Relaxed structures: Immm RbO(013) on Fd-3m Ge(100)

2 cells of RbO(013) on 5 of Ge(100), with [100] along [011]; the film is strained by +4.3% and −3.4% in the plane and −0.5% along its normal. The learned potential PET-MAD placed the film on the substrate, for up to three pairs of terminations. DFT then relaxed up to 6 Å on each side of the interface, with the rest of the substrate held and the rest of the film rigid, and the same atoms of each slab alone.

The interface (80 Ge, 10 H, 36 O and 36 Rb atoms), relaxed in r2SCAN+rVV10:
162
Lattice="4.0008 0 0 0 20.004 0 0 0 60.48" pbc="T T F"
H 1.194 2.016 7.938
H 2.812 2.007 7.943
H 1.194 6.016 7.938
H 2.812 6.008 7.943
H 1.194 10.017 7.938
H 2.812 10.009 7.943
H 1.194 14.018 7.938
H 2.812 14.01 7.943
H 1.194 18.019 7.938
H 2.812 18.011 7.943
Ge 0.005 2.009 8.883
Ge 0.005 6.01 8.883
Ge 0.005 10.011 8.883
Ge 0.005 14.011 8.883
Ge 0.005 18.012 8.883
Ge 0.003 0.008 10.26
Ge 0.003 4.009 10.26
Ge 0.003 8.01 10.26
Ge 0.003 12.011 10.26
Ge 0.003 16.012 10.26
Ge 2.004 0.005 11.669
Ge 2.004 4.005 11.669
Ge 2.004 8.006 11.669
Ge 2.004 12.007 11.669
Ge 2.004 16.008 11.669
Ge 2.001 2.005 13.09
Ge 2.001 6.005 13.09
Ge 2.001 10.006 13.09
Ge 2.001 14.007 13.09
Ge 2.001 18.008 13.09
Ge 0 2 14.507
Ge 0 6.001 14.507
Ge 0 10.002 14.507
Ge 0 14.003 14.507
Ge 0 18.004 14.507
Ge 0 0 15.921
Ge 0 4.001 15.921
Ge 0 8.002 15.921
Ge 0 12.002 15.921
Ge 0 16.003 15.921
Ge 2 0 17.336
Ge 2 4.001 17.336
Ge 2 8.002 17.336
Ge 2 12.002 17.336
Ge 2 16.003 17.336
Ge 2 2 18.75
Ge 2 6.001 18.75
Ge 2 10.002 18.75
Ge 2 14.003 18.75
Ge 2 18.004 18.75
Ge 0 2 20.165
Ge 0 6.001 20.165
Ge 0 10.002 20.165
Ge 0 14.003 20.165
Ge 0 18.004 20.165
Ge 0 0 21.579
Ge 0 4.001 21.579
Ge 0 8.002 21.579
Ge 0 12.002 21.579
Ge 0 16.003 21.579
Ge 2 0 22.994
Ge 2 4.001 22.994
Ge 2 8.002 22.994
Ge 2 12.002 22.994
Ge 2 16.003 22.994
Ge 2 2 24.408
Ge 2 6.001 24.408
Ge 2 10.002 24.408
Ge 2 14.003 24.408
Ge 2 18.004 24.408
Ge 3.997 2.005 25.831
Ge 0.001 6.012 25.833
Ge 0.002 10.002 25.84
Ge 0.004 17.968 25.842
Ge 3.997 14.021 25.852
Ge 3.989 0 27.246
Ge 0.005 4.002 27.258
Ge 3.994 8.01 27.276
Ge 0.009 11.992 27.284
Ge 0.002 16 27.319
Ge 2.027 4.15 28.719
Ge 1.977 7.867 28.738
Ge 2.002 19.878 28.71
Ge 1.998 12.142 28.757
Ge 2.002 16.007 28.752
Ge 1.23 2.034 29.633
Ge 2.72 9.972 29.749
Ge 2.155 14.083 30.303
Ge 1.899 17.959 30.282
Ge 1.966 5.999 30.375
Rb 3.189 0.694 32.29
Rb 0.576 11.55 32.374
O 2.586 9.937 33.563
O 1.171 19.633 33.823
Rb 2.808 6.966 34.003
Rb 1.011 16.88 34.046
O 1.174 1.023 34.218
O 2.597 11.21 34.246
Rb 0.603 9.85 35.463
O 0.827 5.754 35.637
Rb 3.167 19.823 35.603
O 2.987 15.703 35.702
O 0.822 7.158 36.086
O 2.991 17.105 36.137
Rb 0.913 2.927 36.243
Rb 2.872 12.952 36.302
Rb 2.832 5.792 37.476
Rb 0.978 15.773 37.528
O 2.899 1.557 37.758
O 0.874 11.551 37.767
O 2.886 2.927 38.342
O 0.886 12.929 38.342
Rb 0.882 8.673 38.583
Rb 2.883 18.675 38.583
Rb 0.885 1.567 39.663
Rb 2.885 11.569 39.663
O 2.884 7.319 39.903
O 0.883 17.321 39.903
O 2.886 8.701 40.511
O 0.886 18.703 40.511
Rb 2.883 4.445 40.752
Rb 0.882 14.447 40.752
Rb 0.885 7.341 41.831
Rb 2.885 17.343 41.831
O 0.883 3.091 42.071
O 2.884 13.093 42.071
O 0.886 4.473 42.679
O 2.886 14.475 42.679
Rb 0.882 0.217 42.92
Rb 2.883 10.219 42.92
Rb 2.885 3.113 44
Rb 0.885 13.115 44
O 0.883 8.865 44.239
O 2.884 18.867 44.239
O 2.886 0.245 44.847
O 0.886 10.247 44.847
Rb 0.882 5.991 45.088
Rb 2.883 15.993 45.088
Rb 2.885 8.887 46.168
Rb 0.885 18.889 46.168
O 2.884 4.637 46.408
O 0.883 14.639 46.408
O 2.883 6.022 47.009
O 0.882 16.024 47.009
Rb 2.871 1.778 47.237
Rb 0.871 11.78 47.237
Rb 0.881 4.621 48.428
Rb 2.882 14.623 48.428
O 0.868 0.392 48.577
O 2.868 10.394 48.577
O 0.871 1.807 49.108
O 2.872 11.809 49.108
Rb 2.855 7.656 49.278
Rb 0.855 17.658 49.278
Rb 2.872 0.54 50.502
Rb 0.872 10.542 50.502
O 0.853 6.373 50.658
O 2.853 16.375 50.658
O 0.853 7.786 51.217
O 2.854 17.788 51.217
Rb 2.853 6.448 52.423
Rb 0.853 16.45 52.423

The strained slab of Immm RbO(013) alone (36 O and 36 Rb atoms), relaxed in r2SCAN+rVV10:
72
Lattice="4.0008 0 0 0 20.004 0 0 0 33.6" pbc="T T F"
Rb 2.86 1.066 6.769
Rb 0.895 11.073 6.772
O 2.895 9.778 7.97
O 0.86 19.778 7.97
O 0.86 1.194 8.488
O 2.896 11.197 8.491
Rb 2.878 7.041 8.723
Rb 0.876 17.042 8.723
Rb 0.895 9.926 9.927
Rb 2.862 19.928 9.926
O 0.877 5.759 10.09
O 2.878 15.76 10.091
O 0.878 7.18 10.588
O 2.878 17.181 10.589
Rb 0.885 2.959 10.739
Rb 2.889 12.962 10.739
Rb 2.878 5.784 11.968
Rb 0.88 15.785 11.969
O 2.889 1.564 12.154
O 0.89 11.566 12.155
O 2.891 2.937 12.769
O 0.891 12.939 12.769
Rb 0.887 8.683 13.01
Rb 2.888 18.685 13.01
Rb 0.89 1.577 14.089
Rb 2.89 11.579 14.089
O 2.889 7.329 14.329
O 0.888 17.331 14.329
O 2.891 8.711 14.937
O 0.891 18.713 14.937
Rb 2.888 4.455 15.178
Rb 0.887 14.457 15.178
Rb 0.89 7.351 16.258
Rb 2.89 17.353 16.258
O 0.888 3.101 16.497
O 2.889 13.103 16.497
O 0.891 4.483 17.105
O 2.891 14.485 17.105
Rb 0.887 0.228 17.346
Rb 2.888 10.229 17.346
Rb 2.89 3.123 18.426
Rb 0.89 13.125 18.426
O 0.888 8.875 18.666
O 2.889 18.877 18.666
O 2.891 0.255 19.274
O 0.891 10.257 19.274
Rb 0.887 6.002 19.515
Rb 2.888 16.003 19.515
Rb 2.89 8.897 20.594
Rb 0.89 18.899 20.594
O 2.889 4.647 20.834
O 0.888 14.649 20.834
O 2.888 6.032 21.435
O 0.887 16.034 21.435
Rb 2.876 1.788 21.663
Rb 0.876 11.79 21.663
Rb 0.886 4.632 22.855
Rb 2.887 14.634 22.855
O 0.873 0.402 23.003
O 2.873 10.404 23.003
O 0.876 1.817 23.535
O 2.877 11.819 23.535
Rb 2.86 7.667 23.704
Rb 0.86 17.669 23.704
Rb 2.877 0.551 24.928
Rb 0.877 10.553 24.928
O 0.858 6.383 25.084
O 2.858 16.385 25.084
O 0.858 7.796 25.643
O 2.858 17.799 25.643
Rb 2.858 6.458 26.849
Rb 0.857 16.461 26.849
